Relaxed surfaces of In4CdPt3Cs (P-4m2)

Miller indices refer to the conventional cell with roughly a = 4.6 Å, c = 20.9 Å. A slab's termination, or an adsorbate's site, needn't be the most stable one. Unless it was free, the lattice is the bulk crystal's, which may come from another functional.

A (001) slab (2 Cd, 2 Cs, 8 In and 6 Pt atoms), relaxed in r2SCAN+rVV10:
18
Lattice="4.5524 0 0 0 4.5524 0 0 0 35.0984" pbc="T T F"
Cs 0 2.276 8.098
Pt 2.276 0 9.81
In 0 0 11.246
Cd 2.276 2.276 11.288
Pt 0 2.276 12.854
In 0 0 14.401
In 2.276 2.276 14.403
Pt 2.276 0 15.982
In 0 0 17.549
In 2.276 2.276 17.549
Pt 0 2.276 19.116
In 0 0 20.697
In 2.276 2.276 20.695
Pt 2.276 0 22.244
Cd 2.276 2.276 23.81
In 0 0 23.853
Pt 0 2.276 25.288
Cs 2.276 0 27

A (001) slab with Cd2Cs2 beyond the crystal's formula (6 Cd, 6 Cs, 16 In and 12 Pt atoms), relaxed in r2SCAN+rVV10:
40
Lattice="6.4381 0 0 0 6.4381 0 0 0 39.8785" pbc="T T F"
Cs 1.61 4.829 7.912
Cd 4.829 1.61 9.24
Cs 1.61 1.61 10.678
Cs 4.829 4.829 10.68
Pt 4.829 1.61 12.038
Pt 1.61 4.829 12.195
In 6.422 0.017 13.646
In 3.236 3.203 13.646
Cd 3.242 0.022 13.676
Cd 6.415 3.197 13.676
Pt 1.61 1.61 15.229
Pt 4.829 4.829 15.234
In 0.001 0.001 16.794
In 3.218 0.001 16.782
In 0.001 3.218 16.782
In 3.218 3.218 16.794
Pt 4.829 1.61 18.363
Pt 1.61 4.829 18.36
In 0.002 0 19.939
In 3.217 0 19.939
In 0.003 3.219 19.939
In 3.217 3.219 19.939
Pt 1.61 1.61 21.519
Pt 4.829 4.829 21.516
In 0.001 3.22 23.096
In 3.218 3.22 23.085
In 0.001 6.437 23.085
In 3.218 6.437 23.096
Pt 4.829 1.61 24.644
Pt 1.61 4.829 24.649
In 3.236 3.236 26.232
Cd 6.415 3.241 26.203
Cd 3.242 6.416 26.203
In 6.422 6.422 26.232
Pt 1.61 1.61 27.683
Pt 4.829 4.829 27.84
Cs 4.829 1.61 29.199
Cs 1.61 4.829 29.2
Cd 4.829 4.829 30.639
Cs 1.61 1.61 31.967

A (001) slab with Cd4Cs2 beyond the crystal's formula (8 Cd, 6 Cs, 16 In and 12 Pt atoms), relaxed in r2SCAN+rVV10:
42
Lattice="6.4381 0 0 0 6.4381 0 0 0 46.0941" pbc="T T F"
Cs 1.61 4.829 8.993
Cd 4.825 0.115 10.313
Cd 4.832 3.104 10.313
Cs 1.61 1.61 13.386
Cs 4.829 4.829 13.633
Pt 4.829 1.61 15.306
Pt 1.61 4.829 15.323
In 0.006 0.011 16.744
In 3.213 3.208 16.744
Cd 3.217 0.009 16.78
Cd 0.002 3.21 16.78
Pt 4.829 4.829 18.339
Pt 1.61 1.61 18.36
In 3.222 3.222 19.893
In 6.435 3.222 19.89
In 3.222 6.435 19.89
In 6.435 6.435 19.893
Pt 4.829 1.61 21.473
Pt 1.61 4.829 21.472
In 0.001 0 23.047
In 3.218 0 23.047
In 0.001 3.219 23.047
In 3.219 3.219 23.047
Pt 1.61 1.61 24.622
Pt 4.829 4.829 24.621
In 3.222 0.003 26.204
In 6.435 0.003 26.201
In 3.222 3.216 26.201
In 6.435 3.216 26.204
Pt 1.61 4.829 27.734
Pt 4.829 1.61 27.755
Cd 0.002 3.228 29.314
In 3.213 3.23 29.35
In 0.006 6.427 29.35
Cd 3.217 6.429 29.314
Pt 1.61 1.61 30.771
Pt 4.829 4.829 30.788
Cs 4.829 1.61 32.461
Cs 1.61 4.829 32.708
Cd 4.832 3.334 35.781
Cd 4.825 6.323 35.781
Cs 1.61 1.61 37.101

A (001) slab with Cs4In16Pt8 beyond the crystal's formula (4 Cd, 8 Cs, 32 In and 20 Pt atoms), relaxed in r2SCAN+rVV10:
64
Lattice="6.4381 0 0 0 6.4381 0 0 0 56.2069" pbc="T T F"
Cs 3.597 0.328 9.734
Cs 6.232 2.962 9.734
In 2.818 3.742 11.526
In 0.592 5.968 11.59
Pt 1.638 1.694 12.852
Pt 4.865 4.921 12.852
In 3.23 0.074 14.279
In 0.047 3.329 14.278
In 3.249 3.31 14.449
In 6.434 0.126 14.455
Pt 4.84 1.719 15.93
Pt 1.622 4.937 15.97
In 0.006 0.114 17.542
In 3.229 0.117 17.518
In 0.004 3.33 17.518
In 3.235 3.323 17.54
Pt 1.615 1.724 19.102
Pt 4.834 4.943 19.102
In 0.001 0.12 20.688
In 3.228 0.119 20.692
In 0.001 3.33 20.692
In 3.226 3.332 20.688
Pt 4.832 1.726 22.25
Pt 1.613 4.945 22.232
In 0.006 0.114 23.837
Cd 3.22 0.115 23.796
Cd 0.005 3.338 23.796
In 3.219 3.338 23.838
Pt 1.612 1.726 25.294
Pt 4.831 4.945 25.294
Cs 4.83 1.725 26.904
Cs 1.611 4.945 26.913
Cs 1.608 1.725 29.303
Cs 4.827 4.945 29.294
Pt 4.826 1.726 30.913
Pt 1.607 4.945 30.913
Cd 3.219 0.115 32.411
In 6.432 0.114 32.37
In 3.219 3.338 32.369
Cd 6.433 3.338 32.411
Pt 1.606 1.726 33.957
Pt 4.825 4.945 33.975
In -0.001 0.12 35.519
In 3.21 0.119 35.514
In 3.212 3.332 35.519
In 6.437 3.33 35.514
Pt 4.823 1.724 37.105
Pt 1.604 4.943 37.105
In 3.209 0.117 38.689
In 6.432 0.114 38.665
In 3.203 3.323 38.667
In 6.434 3.33 38.689
Pt 4.816 4.937 40.237
Pt 1.598 1.719 40.277
In 0.004 0.126 41.752
In 3.189 3.31 41.757
In 3.208 0.074 41.928
In 6.392 3.329 41.928
Pt 4.8 1.694 43.355
Pt 1.573 4.921 43.355
In 5.846 5.968 44.617
In 3.62 3.742 44.681
Cs 2.841 0.328 46.473
Cs 0.206 2.962 46.473
